Relaxed point defects in PtSi64 (R-3m)

Each is one defect in a periodic cell, named by the atoms that it adds and removes. Nearby atoms may have rearranged, and its site needn't be the most stable one. Unless it was free, the lattice is the bulk crystal's, which may come from another functional.

One Pt vacancy (Si64), relaxed in r2SCAN:
64
Lattice="7.7282 4.4619 6.3065 -7.7282 4.4619 6.3065 0 -8.9238 6.3065" pbc="T T T"
Si 0 -2.231 2.759
Si -1.932 1.116 2.759
Si 1.932 1.116 2.759
Si 0 0 3.546
Si 0 -6.692 5.913
Si -1.932 -3.347 5.913
Si 1.932 -3.347 5.913
Si -3.864 0 5.913
Si 0 0 5.911
Si 3.864 0 5.913
Si -5.796 3.346 5.913
Si -1.932 3.346 5.913
Si 1.932 3.346 5.913
Si 5.796 3.346 5.913
Si 0 -4.462 6.703
Si -1.932 -1.115 6.7
Si 1.932 -1.115 6.7
Si -3.864 2.231 6.703
Si 0 2.231 6.7
Si 3.864 2.231 6.703
Si -3.864 -4.462 9.065
Si 0 -4.462 9.068
Si 3.864 -4.462 9.065
Si -5.797 -1.115 9.065
Si -1.932 -1.115 9.065
Si 1.932 -1.115 9.065
Si 5.797 -1.115 9.065
Si -3.864 2.231 9.068
Si 0 2.231 9.065
Si 3.864 2.231 9.068
Si -1.933 5.578 9.065
Si 1.933 5.578 9.065
Si -1.933 -5.578 9.854
Si 1.933 -5.578 9.854
Si -3.864 -2.231 9.851
Si 0 -2.231 9.854
Si 3.864 -2.231 9.851
Si -5.797 1.115 9.854
Si -1.932 1.115 9.854
Si 1.932 1.115 9.854
Si 5.797 1.115 9.854
Si -3.864 4.462 9.854
Si 0 4.462 9.851
Si 3.864 4.462 9.854
Si -3.864 -2.231 12.217
Si 0 -2.231 12.219
Si 3.864 -2.231 12.217
Si -1.932 1.115 12.219
Si 1.932 1.115 12.219
Si 0 4.462 12.217
Si -5.796 -3.346 13.006
Si -1.932 -3.346 13.006
Si 1.932 -3.346 13.006
Si 5.796 -3.346 13.006
Si -3.864 0 13.006
Si 0 0 13.008
Si 3.864 0 13.006
Si -1.932 3.347 13.006
Si 1.932 3.347 13.006
Si 0 6.692 13.006
Si 0 0 15.374
Si -1.932 -1.116 16.16
Si 1.932 -1.116 16.16
Si 0 2.231 16.16

One Si vacancy (PtSi63), relaxed in r2SCAN:
64
Lattice="7.7282 4.4619 6.3065 -7.7282 4.4619 6.3065 0 -8.9238 6.3065" pbc="T T T"
Si 1.91 1.092 2.718
Si -0.08 -2.24 2.778
Si -1.95 1.136 2.756
Si -0.03 0 3.533
Si -0.01 -6.724 5.904
Si -1.981 -3.336 5.915
Si 1.909 -3.33 5.902
Si -0.031 0.024 5.901
Si 3.827 0.012 5.918
Si -3.927 0.06 5.898
Si 5.72 3.335 5.942
Si -1.929 3.384 5.901
Si 1.888 3.355 5.923
Pt -5.942 3.288 5.962
Si -3.897 2.359 6.625
Si -0.017 -4.455 6.699
Si -1.968 -1.079 6.702
Si 1.894 -1.1 6.699
Si -0.031 2.248 6.703
Si 3.796 2.239 6.709
Si -3.927 2.279 9.034
Si 3.849 -4.453 9.065
Si -3.858 -4.425 9.062
Si -0.01 -4.442 9.059
Si -5.822 -1.089 9.068
Si -1.952 -1.084 9.063
Si 1.908 -1.095 9.067
Si 5.758 -1.103 9.069
Si 3.831 2.246 9.07
Si -0.029 2.267 9.067
Si -1.955 5.603 9.067
Si 1.908 5.617 9.121
Si -1.938 -5.556 9.845
Si 1.912 -5.57 9.839
Si -3.883 -2.197 9.846
Si -5.845 1.143 9.841
Si -1.965 1.146 9.839
Si 3.842 4.48 9.847
Si -0.021 -2.209 9.852
Si 3.834 -2.223 9.859
Si 1.898 1.138 9.855
Si 5.741 1.116 9.877
Si -3.889 4.487 9.859
Si -0.035 4.491 9.88
Si -3.858 -2.195 12.208
Si -0.012 -2.2 12.221
Si 3.846 -2.207 12.226
Si -1.977 1.128 12.229
Si 1.911 1.146 12.222
Si -0.074 4.453 12.243
Si -5.729 -3.397 12.921
Si -1.938 -3.317 13.009
Si 1.911 -3.314 13.024
Si 5.77 -3.35 13.006
Si -3.894 0.018 13.009
Si -0.012 0.021 13.024
Si 3.833 0.021 13.016
Si -1.987 3.338 13.014
Si 1.887 3.379 13.011
Si -0.143 6.643 13.056
Si -0.013 0.014 15.427
Si -1.957 -1.105 16.192
Si 1.995 -1.04 16.245
Si -0.03 2.255 16.159

One Si vacancy (PtSi63, charge +2), relaxed in r2SCAN:
64
Lattice="7.7282 4.4619 6.3065 -7.7282 4.4619 6.3065 0 -8.9238 6.3065" pbc="T T T"
Si 0.001 -2.193 2.762
Si -1.962 1.135 2.763
Si 1.895 1.113 2.794
Si -0.042 0.02 3.561
Si -0.071 -6.675 5.9
Si -1.974 -3.332 5.891
Si 1.898 -3.324 5.92
Si -3.914 -0.018 5.896
Si -0.031 0.013 5.922
Si 3.841 0.021 5.92
Si 1.912 3.349 5.927
Pt -5.775 3.385 5.898
Si -1.961 3.373 5.909
Si 5.786 3.391 5.902
Si -0.027 -4.428 6.718
Si -1.948 -1.102 6.722
Si 1.907 -1.094 6.708
Si -3.868 2.208 6.729
Si -0.031 2.238 6.71
Si 3.853 2.244 6.705
Si -3.885 -4.44 9.079
Si -0.041 -4.443 9.076
Si 3.828 -4.441 9.07
Si -5.829 -1.098 9.073
Si -1.968 -1.111 9.08
Si 1.901 -1.099 9.07
Si 5.765 -1.092 9.061
Si -0.03 2.242 9.07
Si 3.843 2.246 9.061
Si -3.914 2.256 9.104
Si -1.965 5.598 9.068
Si 1.892 5.555 9.078
Si 1.909 1.132 9.848
Si 5.773 1.135 9.833
Si 3.842 4.473 9.844
Si -1.967 -5.57 9.858
Si 1.897 -5.541 9.853
Si -3.909 -2.216 9.858
Si -0.027 -2.213 9.854
Si 3.835 -2.209 9.851
Si -5.832 1.123 9.866
Si -1.948 1.117 9.853
Si -3.886 4.487 9.866
Si -0.047 4.47 9.852
Si -3.883 -2.218 12.215
Si -0.042 -2.218 12.216
Si 3.824 -2.207 12.215
Si -1.971 1.149 12.232
Si 1.9 1.13 12.212
Si 0.003 4.484 12.205
Si -5.847 -3.296 13.03
Si -1.967 -3.334 13.019
Si 1.896 -3.318 12.993
Si 5.748 -3.322 13.016
Si -3.905 0.021 13.016
Si -0.023 0.009 12.993
Si 3.823 0.016 13.008
Si 1.898 3.349 13.021
Si -1.956 3.383 13.011
Si 0.011 6.735 12.992
Si -0.071 0.032 15.382
Si 1.879 -1.108 16.121
Si -1.978 -1.104 16.163
Si -0.036 2.259 16.155

One Si vacancy (PtSi63, charge -2), relaxed in r2SCAN:
64
Lattice="7.7282 4.4619 6.3065 -7.7282 4.4619 6.3065 0 -8.9238 6.3065" pbc="T T T"
Si -0.061 -2.232 2.753
Si -1.956 1.137 2.765
Si 1.923 1.132 2.762
Si -0.023 0.004 3.543
Pt -5.9 3.319 5.839
Si 0.051 -6.781 5.921
Si -1.975 -3.331 5.906
Si 1.906 -3.34 5.918
Si -0.039 0.028 5.911
Si -3.947 0.138 5.917
Si 1.895 3.347 5.918
Si 5.775 3.32 5.944
Si -1.975 3.37 5.933
Si 3.845 0.022 5.952
Si -0.023 -4.488 6.697
Si -1.998 -1.064 6.7
Si 1.893 -1.099 6.706
Si -0.04 2.257 6.701
Si 3.821 2.26 6.714
Si -3.97 2.44 6.745
Si -3.925 -4.462 9.041
Si 1.888 5.628 9.023
Si -0.039 -4.465 9.066
Si 3.843 -4.457 9.069
Si -5.826 -1.095 9.076
Si -1.982 -1.097 9.07
Si 1.906 -1.097 9.072
Si 5.781 -1.1 9.078
Si -3.885 2.266 9.082
Si -0.037 2.263 9.07
Si 3.845 2.265 9.08
Si -1.957 5.601 9.077
Si -0.041 -2.224 9.829
Si -1.992 -5.555 9.864
Si 1.896 -5.564 9.863
Si -3.906 -2.241 9.861
Si 3.845 -2.223 9.857
Si -5.838 1.145 9.857
Si -1.969 1.13 9.866
Si 1.903 1.147 9.85
Si 5.769 1.133 9.877
Si -3.886 4.487 9.898
Si -0.022 4.496 9.87
Si 3.809 4.512 9.852
Si -3.883 -2.223 12.235
Si -0.017 -2.204 12.196
Si 3.858 -2.214 12.221
Si -1.98 1.14 12.226
Si 1.915 1.154 12.214
Si -0.058 4.503 12.244
Si -5.684 -3.488 13.032
Si 5.79 -3.358 13.005
Si -1.939 -3.321 13.012
Si 1.909 -3.342 12.982
Si -3.889 0.006 13.007
Si -0.039 0.033 12.978
Si 3.848 0.026 13
Si -1.956 3.351 13.018
Si 1.889 3.393 13.011
Si -0.023 6.707 13.032
Si -0.023 -0.005 15.322
Si 1.9 -1.08 16.128
Si -1.948 -1.098 16.184
Si -0.022 2.212 16.163

One Si vacancy (PtSi63, charge -4), loosely relaxed in r2SCAN:
64
Lattice="7.7282 4.4619 6.3065 -7.7282 4.4619 6.3065 0 -8.9238 6.3065" pbc="T T T"
Pt -0.226 -0.114 1.828
Si 1.74 1.006 2.724
Si 0.033 -1.858 3.381
Si -1.587 0.961 3.405
Si -0.092 -0.045 5.458
Si 5.741 3.313 5.617
Si 0.018 -6.683 5.749
Si 3.804 -0.018 5.818
Si 1.883 3.306 5.82
Si -5.775 3.353 5.755
Si -1.955 -3.346 5.853
Si 1.936 -3.341 5.852
Si -3.879 -0.019 5.852
Si -1.923 3.353 5.854
Si -0.017 -4.473 6.61
Si -1.902 -1.095 6.611
Si 1.835 -1.102 6.622
Si -0.039 2.144 6.625
Si -3.877 2.222 6.612
Si 3.851 2.226 6.587
Si -3.832 -4.46 8.996
Si -0.007 -4.483 8.992
Si 3.802 -4.461 8.976
Si -5.781 -1.087 8.995
Si -1.913 -1.104 8.966
Si 1.975 -1.112 9.009
Si 5.786 -1.084 8.987
Si -3.885 2.236 8.993
Si 0.025 2.268 9.01
Si 3.943 2.276 8.98
Si -1.963 5.526 8.976
Si 1.956 5.551 8.991
Si 1.894 -5.67 9.754
Si -1.923 -5.633 9.81
Si -3.847 -2.218 9.788
Si 0.011 -2.232 9.768
Si 3.899 -2.244 9.847
Si -1.926 1.127 9.77
Si 1.981 1.144 9.761
Si 5.869 1.149 9.804
Si -5.842 1.154 9.806
Si -3.963 4.476 9.753
Si 0.004 4.501 9.85
Si 3.933 4.509 9.805
Si 0.013 -2.244 12.139
Si -1.936 1.131 12.14
Si 1.948 1.123 12.126
Si 3.947 -2.299 12.247
Si -3.859 -2.226 12.16
Si -0.017 4.569 12.25
Si 5.944 -3.488 12.87
Si -5.817 -3.359 12.93
Si -1.93 -3.367 12.936
Si 1.935 -3.392 12.935
Si -3.884 0.015 12.934
Si 0.008 0.003 12.904
Si -1.972 3.372 12.932
Si -0.049 6.893 12.882
Si 3.868 -0.023 12.957
Si 1.913 3.36 12.957
Si -0.006 -0.006 15.264
Si -1.995 -1.151 15.925
Si 1.954 -1.128 16.022
Si 0.001 2.254 16.017

One Si vacancy (PtSi63, charge -3, atomic moments summing to 0.3 μB), loosely relaxed in r2SCAN:
64
Lattice="7.7282 4.4619 6.3065 -7.7282 4.4619 6.3065 0 -8.9238 6.3065" pbc="T T T"
Pt -0.145 -0.072 1.864
Si 1.836 1.063 2.642
Si 0.033 -1.875 3.36
Si -1.592 0.965 3.388
Si -0.187 -0.087 5.452
Si 5.741 3.314 5.655
Si 0.012 -6.691 5.769
Si 1.933 -3.347 5.849
Si 3.799 -0.019 5.818
Si 1.882 3.302 5.821
Si -5.791 3.354 5.776
Si -1.971 -3.367 5.858
Si -3.905 -0.023 5.861
Si -1.934 3.358 5.856
Si -0.019 -4.475 6.618
Si -1.951 -1.124 6.626
Si 1.811 -1.096 6.584
Si -0.047 2.129 6.596
Si -3.884 2.222 6.62
Si 3.846 2.222 6.596
Si -3.837 -4.47 8.998
Si -0.004 -4.48 8.995
Si 3.823 -4.454 8.975
Si -5.789 -1.091 8.995
Si -1.913 -1.104 8.974
Si 1.961 -1.107 8.987
Si 5.796 -1.081 8.989
Si -3.882 2.237 8.996
Si 0.021 2.255 8.994
Si 3.927 2.266 8.983
Si -1.945 5.541 8.976
Si 1.969 5.559 8.992
Si -1.917 -5.624 9.814
Si 1.911 -5.643 9.755
Si -3.843 -2.219 9.774
Si 0.014 -2.232 9.767
Si 3.9 -2.238 9.834
Si -5.831 1.148 9.806
Si -1.927 1.128 9.771
Si 1.969 1.137 9.757
Si 5.857 1.154 9.807
Si -3.932 4.479 9.754
Si 0.013 4.498 9.837
Si 3.936 4.492 9.812
Si -3.829 -2.208 12.134
Si 0.02 -2.243 12.137
Si -1.934 1.138 12.14
Si 1.939 1.117 12.122
Si 3.938 -2.299 12.244
Si -0.022 4.56 12.246
Si 5.929 -3.484 12.916
Si -1.922 -3.359 12.934
Si 1.938 -3.394 12.935
Si -5.776 -3.333 12.885
Si -3.877 0.021 12.932
Si 0.004 0.002 12.907
Si -1.972 3.375 12.933
Si -0.056 6.874 12.928
Si 3.851 -0.034 12.959
Si 1.895 3.35 12.957
Si -0.007 -0.007 15.268
Si -1.983 -1.144 15.955
Si 1.945 -1.124 16.037
Si 0.001 2.243 16.031

One Si vacancy (PtSi63, charge -1, atomic moments summing to 0.5 μB), relaxed in r2SCAN:
64
Lattice="7.7282 4.4619 6.3065 -7.7282 4.4619 6.3065 0 -8.9238 6.3065" pbc="T T T"
Si 2.01 1.139 2.638
Si -0.066 -2.179 2.666
Si -1.907 1 2.788
Pt 0.103 0.029 3.422
Si -0.107 0.033 5.742
Si -1.935 -3.344 5.808
Si 1.92 -3.344 5.808
Si -3.885 -0.016 5.831
Si 3.854 -0.004 5.799
Si -5.796 3.348 5.833
Si 1.929 3.339 5.803
Si 5.797 3.329 5.825
Si -1.939 3.355 5.835
Si 0.013 -6.709 5.851
Si 1.882 -1.095 6.544
Si -0.011 -4.466 6.612
Si -1.947 -1.116 6.615
Si -3.87 2.219 6.614
Si -0.01 2.23 6.609
Si 3.852 2.22 6.61
Si 1.915 -1.12 8.948
Si -3.854 -4.48 8.983
Si 0.014 -4.494 8.979
Si 3.873 -4.446 8.974
Si -5.811 -1.113 8.982
Si -1.937 -1.124 8.971
Si 5.792 -1.124 8.978
Si -3.874 2.242 8.978
Si -0.004 2.231 8.979
Si 3.861 2.213 8.977
Si -1.907 5.581 8.975
Si 1.933 5.569 8.978
Si 1.972 -5.588 9.742
Si 5.8 1.1 9.747
Si -3.831 4.483 9.739
Si -1.912 -5.632 9.781
Si -0.009 -2.252 9.751
Si -3.855 -2.229 9.76
Si 3.875 -2.235 9.752
Si -5.83 1.145 9.751
Si -1.944 1.11 9.757
Si 1.923 1.103 9.757
Si 3.838 4.44 9.773
Si 0.007 4.469 9.751
Si -3.852 -2.221 12.105
Si 0.004 -2.237 12.12
Si 3.879 -2.246 12.145
Si -1.937 1.11 12.123
Si 1.937 1.096 12.125
Si -0.005 4.442 12.118
Si 1.934 -3.359 12.92
Si -5.752 -3.336 12.914
Si -1.934 -3.339 12.919
Si -3.872 0.003 12.914
Si -0.001 -0.007 12.918
Si 3.873 -0.012 12.924
Si -1.947 3.34 12.917
Si 1.915 3.325 12.924
Si 0 6.67 12.913
Si 5.829 -3.389 12.982
Si -0.001 -0.005 15.287
Si -1.936 -1.117 16.073
Si 1.931 -1.126 16.077
Si -0.01 2.221 16.09

One Si vacancy (PtSi63, charge +1, atomic moments summing to 0.4 μB), relaxed in r2SCAN:
64
Lattice="7.7282 4.4619 6.3065 -7.7282 4.4619 6.3065 0 -8.9238 6.3065" pbc="T T T"
Si -0.047 -2.217 2.773
Si -1.961 1.135 2.76
Si 1.896 1.102 2.76
Si -0.043 0.009 3.551
Si -0.048 -6.7 5.905
Si -1.981 -3.333 5.904
Si 1.898 -3.329 5.912
Si -3.927 0.02 5.898
Si -0.034 0.018 5.915
Si 3.826 0.016 5.923
Pt -5.856 3.341 5.928
Si -1.944 3.379 5.906
Si 1.895 3.352 5.926
Si 5.746 3.362 5.924
Si -0.028 -4.442 6.71
Si -1.963 -1.089 6.713
Si 1.895 -1.1 6.706
Si -0.034 2.243 6.709
Si 3.819 2.242 6.708
Si -3.876 2.282 6.68
Si -3.875 -4.431 9.069
Si -0.03 -4.443 9.07
Si 3.833 -4.447 9.066
Si -5.832 -1.095 9.073
Si -1.964 -1.097 9.073
Si 1.899 -1.098 9.07
Si 5.753 -1.098 9.066
Si 3.831 2.244 9.067
Si -3.927 2.268 9.072
Si -0.033 2.253 9.071
Si -1.966 5.601 9.069
Si 1.894 5.584 9.101
Si 1.9 -5.556 9.848
Si -1.962 1.132 9.847
Si 3.837 4.475 9.846
Si -1.958 -5.564 9.853
Si -3.901 -2.206 9.853
Si -0.029 -2.212 9.855
Si 3.828 -2.217 9.857
Si -5.845 1.132 9.855
Si 1.898 1.133 9.854
Si 5.751 1.124 9.857
Si -3.893 4.488 9.866
Si -0.047 4.479 9.866
Si -3.875 -2.204 12.212
Si -0.031 -2.21 12.22
Si 3.829 -2.205 12.222
Si -1.977 1.14 12.232
Si 1.9 1.138 12.22
Si -0.043 4.466 12.225
Si -5.792 -3.336 12.981
Si -1.958 -3.326 13.016
Si 1.899 -3.317 13.01
Si 5.751 -3.337 13.012
Si -3.902 0.022 13.012
Si -0.022 0.014 13.01
Si 3.825 0.021 13.012
Si -1.978 3.361 13.014
Si 1.887 3.364 13.019
Si -0.074 6.687 13.027
Si -0.049 0.022 15.406
Si -1.975 -1.104 16.179
Si 1.934 -1.074 16.174
Si -0.041 2.257 16.16

One Si vacancy (PtSi63, charge +1, atomic moments summing to 0.5 μB), relaxed in HSE06:
64
Lattice="7.7282 4.4619 6.3065 -7.7282 4.4619 6.3065 0 -8.9238 6.3065" pbc="T T T"
Si -0.045 -2.221 2.776
Si -1.968 1.14 2.766
Si 1.896 1.093 2.763
Si -0.05 0.007 3.548
Si -0.044 -6.711 5.895
Si -1.976 -3.338 5.908
Si 1.903 -3.329 5.914
Si -3.933 0.029 5.906
Si -0.031 0.024 5.911
Si 3.826 0.016 5.919
Pt -5.874 3.34 5.936
Si -1.941 3.385 5.905
Si 1.903 3.351 5.923
Si 5.74 3.363 5.91
Si -0.021 -4.452 6.705
Si -1.962 -1.087 6.7
Si 1.894 -1.1 6.704
Si -0.031 2.248 6.705
Si 3.822 2.239 6.711
Si -3.876 2.294 6.675
Si -3.872 -4.426 9.06
Si -0.031 -4.437 9.065
Si 3.832 -4.441 9.072
Si -5.822 -1.097 9.064
Si -1.964 -1.093 9.06
Si 1.895 -1.094 9.068
Si 5.754 -1.094 9.071
Si 3.823 2.244 9.07
Si -3.93 2.262 9.066
Si -0.032 2.252 9.066
Si -1.961 5.593 9.068
Si 1.9 5.586 9.106
Si 1.896 -5.558 9.843
Si -1.962 1.132 9.847
Si -1.96 -5.557 9.853
Si -3.893 -2.205 9.854
Si -0.034 -2.208 9.858
Si 3.823 -2.21 9.861
Si -5.845 1.126 9.857
Si 1.892 1.132 9.866
Si 5.747 1.13 9.861
Si -3.89 4.479 9.863
Si -0.042 4.476 9.868
Si 3.837 4.472 9.857
Si -3.873 -2.203 12.211
Si -0.03 -2.21 12.223
Si 3.837 -2.219 12.226
Si -1.982 1.143 12.234
Si 1.9 1.136 12.231
Si -0.05 4.47 12.225
Si -5.787 -3.333 12.983
Si -1.96 -3.321 13.016
Si 1.898 -3.319 13.013
Si 5.758 -3.344 13.02
Si -3.902 0.018 13.018
Si -0.029 0.014 13.013
Si 3.827 0.011 13.004
Si -1.981 3.362 13.019
Si 1.878 3.366 13.012
Si -0.098 6.682 13.035
Si -0.041 0.025 15.412
Si -1.972 -1.108 16.166
Si 1.945 -1.07 16.179
Si -0.034 2.263 16.152

One Si vacancy (PtSi63), loosely relaxed in HSE06:
64
Lattice="7.7282 4.4619 6.3065 -7.7282 4.4619 6.3065 0 -8.9238 6.3065" pbc="T T T"
Si 1.909 1.079 2.72
Si -0.078 -2.243 2.783
Si -1.957 1.143 2.761
Si -0.04 -0.002 3.533
Si -0.002 -6.74 5.896
Si -1.973 -3.339 5.921
Si 1.909 -3.333 5.9
Si -0.024 0.027 5.9
Si 3.826 0.017 5.917
Si -3.934 0.076 5.906
Si 5.717 3.336 5.927
Si -1.919 3.39 5.9
Si 1.893 3.354 5.918
Pt -5.966 3.288 5.973
Si -3.9 2.382 6.61
Si -0.011 -4.469 6.695
Si -1.969 -1.073 6.687
Si 1.897 -1.104 6.697
Si 3.799 2.242 6.709
Si -0.026 2.25 6.703
Si -3.855 -4.418 9.046
Si -1.949 -1.078 9.049
Si -3.933 2.276 9.018
Si -0.012 -4.438 9.056
Si 3.846 -4.447 9.071
Si -5.813 -1.096 9.061
Si 1.905 -1.09 9.064
Si 5.757 -1.097 9.072
Si 3.823 2.244 9.071
Si -0.027 2.262 9.066
Si -1.95 5.597 9.066
Si 1.913 5.622 9.13
Si 1.907 -5.575 9.832
Si -1.942 -5.548 9.846
Si -3.872 -2.196 9.845
Si -5.844 1.134 9.839
Si -1.97 1.148 9.837
Si -0.025 -2.205 9.855
Si 3.83 -2.215 9.863
Si 1.894 1.135 9.871
Si 5.737 1.122 9.883
Si -3.885 4.479 9.858
Si -0.031 4.486 9.88
Si 3.841 4.477 9.857
Si -3.856 -2.19 12.205
Si -0.009 -2.202 12.226
Si 3.852 -2.221 12.23
Si -1.98 1.128 12.229
Si 1.906 1.147 12.238
Si -0.086 4.454 12.241
Si -5.719 -3.398 12.924
Si 5.776 -3.358 13.012
Si -1.941 -3.313 13.008
Si 1.911 -3.318 13.03
Si -3.895 0.018 13.014
Si -0.018 0.017 13.032
Si 3.835 0.014 13.002
Si -1.993 3.336 13.016
Si 1.878 3.386 13.006
Si -0.166 6.635 13.066
Si 0.003 0.013 15.438
Si -1.954 -1.106 16.178
Si -0.028 2.259 16.154
Si 2.014 -1.036 16.259

One Si vacancy (PtSi63, charge -2), relaxed in HSE06:
64
Lattice="7.7282 4.4619 6.3065 -7.7282 4.4619 6.3065 0 -8.9238 6.3065" pbc="T T T"
Si -0.06 -2.233 2.757
Si -1.961 1.14 2.77
Si 1.926 1.129 2.774
Si -0.028 0.004 3.546
Pt -5.906 3.318 5.832
Si 0.059 -6.802 5.917
Si -1.964 -3.334 5.912
Si 1.904 -3.343 5.914
Si -0.033 0.024 5.914
Si -3.958 0.161 5.93
Si 1.902 3.34 5.913
Si 5.781 3.324 5.932
Si -1.972 3.373 5.939
Si 3.844 0.028 5.951
Si -0.017 -4.508 6.692
Si -2.005 -1.058 6.682
Si 1.9 -1.105 6.706
Si -0.036 2.256 6.699
Si 3.832 2.263 6.717
Si -3.976 2.464 6.751
Si -3.925 -4.456 9.026
Si 1.889 5.625 9.018
Si -0.052 -4.459 9.063
Si 3.84 -4.456 9.075
Si -5.816 -1.099 9.07
Si -1.984 -1.102 9.052
Si 1.901 -1.092 9.072
Si 5.786 -1.095 9.087
Si -3.879 2.26 9.083
Si -0.035 2.262 9.068
Si 3.836 2.271 9.084
Si -1.952 5.597 9.072
Si -0.045 -2.218 9.838
Si -2.001 -5.551 9.87
Si 1.886 -5.562 9.859
Si -3.901 -2.243 9.867
Si 3.842 -2.217 9.852
Si -5.835 1.14 9.853
Si -1.965 1.122 9.862
Si 1.899 1.148 9.863
Si 5.763 1.14 9.881
Si -3.881 4.481 9.898
Si -0.019 4.493 9.873
Si 3.806 4.516 9.865
Si -3.892 -2.219 12.241
Si -0.013 -2.207 12.205
Si 3.861 -2.22 12.216
Si -1.987 1.147 12.22
Si 1.908 1.153 12.227
Si -0.065 4.507 12.246
Si -5.68 -3.503 13.046
Si 1.913 -3.352 12.978
Si 5.789 -3.361 13.011
Si -1.945 -3.315 13.007
Si -3.89 0.01 13.013
Si -0.052 0.034 12.973
Si 3.85 0.023 12.987
Si -1.96 3.354 13.026
Si 1.884 3.398 13.006
Si -0.027 6.708 13.037
Si -0.01 -0.005 15.315
Si 1.908 -1.085 16.12
Si -1.941 -1.098 16.17
Si -0.013 2.21 16.159

One Si vacancy (PtSi63, charge +2), relaxed in HSE06:
64
Lattice="7.7282 4.4619 6.3065 -7.7282 4.4619 6.3065 0 -8.9238 6.3065" pbc="T T T"
Si 0.005 -2.195 2.763
Si -1.966 1.14 2.766
Si 1.895 1.104 2.805
Si -0.051 0.017 3.561
Si -0.075 -6.681 5.891
Si -1.972 -3.337 5.894
Si 1.905 -3.327 5.923
Si -3.921 -0.017 5.897
Si -0.024 0.02 5.921
Si 3.839 0.023 5.922
Si 1.914 3.344 5.927
Pt -5.774 3.391 5.898
Si -1.964 3.382 5.905
Si 5.787 3.392 5.889
Si -0.022 -4.435 6.715
Si -1.946 -1.099 6.709
Si 1.906 -1.096 6.707
Si -3.861 2.207 6.734
Si -0.037 2.244 6.707
Si 3.859 2.245 6.706
Si -3.885 -4.435 9.079
Si -0.038 -4.437 9.073
Si 3.827 -4.435 9.068
Si -5.821 -1.101 9.067
Si -1.962 -1.105 9.067
Si 1.898 -1.096 9.067
Si 5.76 -1.087 9.064
Si -0.027 2.24 9.066
Si 3.836 2.241 9.062
Si -3.919 2.253 9.108
Si 1.898 5.548 9.081
Si -1.961 5.592 9.066
Si 5.771 1.14 9.835
Si 3.846 4.466 9.849
Si -1.966 -5.563 9.855
Si 1.896 -5.541 9.851
Si -3.899 -2.211 9.856
Si -0.029 -2.21 9.857
Si 3.829 -2.205 9.854
Si -5.834 1.115 9.87
Si -1.947 1.118 9.855
Si 1.904 1.128 9.859
Si -3.882 4.483 9.869
Si -0.044 4.466 9.852
Si -3.887 -2.225 12.212
Si -0.037 -2.219 12.218
Si 3.831 -2.214 12.218
Si 1.901 1.127 12.223
Si -1.975 1.155 12.236
Si 0.001 4.49 12.203
Si -5.852 -3.286 13.041
Si -1.967 -3.328 13.018
Si 1.898 -3.322 12.994
Si 5.749 -3.33 13.022
Si -3.903 0.012 13.016
Si -0.028 0.008 12.994
Si 3.825 0.009 13.009
Si 1.89 3.349 13.017
Si -1.957 3.389 13.014
Si 0.001 6.735 12.995
Si -0.072 0.04 15.386
Si 1.88 -1.11 16.112
Si -0.034 2.268 16.149
Si -1.981 -1.106 16.15

One Si vacancy (PtSi63, charge -1, atomic moments summing to 0.5 μB), relaxed in HSE06:
64
Lattice="7.7282 4.4619 6.3065 -7.7282 4.4619 6.3065 0 -8.9238 6.3065" pbc="T T T"
Si -0.074 -2.23 2.758
Si -1.954 1.136 2.759
Si 1.906 1.145 2.764
Si -0.029 0.006 3.539
Si 0.018 -6.733 5.927
Si -1.975 -3.336 5.916
Si 1.91 -3.328 5.895
Si -0.037 0.023 5.906
Si 3.836 0.011 5.923
Si -3.925 0.088 5.896
Pt -5.943 3.322 5.948
Si 5.725 3.336 5.936
Si -1.929 3.386 5.898
Si 1.892 3.353 5.924
Si -3.92 2.39 6.593
Si -0.017 -4.462 6.693
Si -1.983 -1.08 6.698
Si 1.894 -1.1 6.698
Si -0.032 2.25 6.703
Si 3.803 2.24 6.708
Si -3.93 2.292 9.001
Si -3.883 -4.45 9.055
Si -0.014 -4.434 9.058
Si 3.85 -4.447 9.066
Si -5.819 -1.094 9.066
Si -1.976 -1.089 9.063
Si 1.908 -1.095 9.066
Si 5.778 -1.108 9.075
Si 3.836 2.237 9.071
Si -0.036 2.26 9.068
Si -1.955 5.599 9.065
Si 1.908 5.596 9.058
Si -1.947 -5.55 9.842
Si -0.036 -2.2 9.849
Si -5.842 1.147 9.831
Si -1.985 1.147 9.839
Si 3.834 4.473 9.842
Si 1.907 -5.55 9.866
Si -3.897 -2.223 9.864
Si 3.841 -2.219 9.86
Si 1.894 1.136 9.86
Si 5.757 1.118 9.878
Si -3.896 4.491 9.865
Si -0.03 4.487 9.872
Si -3.886 -2.202 12.231
Si -0.016 -2.201 12.218
Si 3.849 -2.213 12.226
Si -1.974 1.13 12.229
Si 1.91 1.152 12.228
Si -0.073 4.479 12.239
Si -5.731 -3.404 13.019
Si -1.95 -3.313 13.004
Si 1.905 -3.334 12.999
Si 5.777 -3.349 13.008
Si -3.892 0.019 13.005
Si -0.015 0.02 13.034
Si 3.836 0.022 13.01
Si -1.971 3.338 13.015
Si 1.887 3.393 13.005
Si -0.124 6.672 13.038
Si 0.021 -0.013 15.433
Si -1.951 -1.104 16.183
Si 2.006 -1.136 16.237
Si -0.014 2.233 16.176
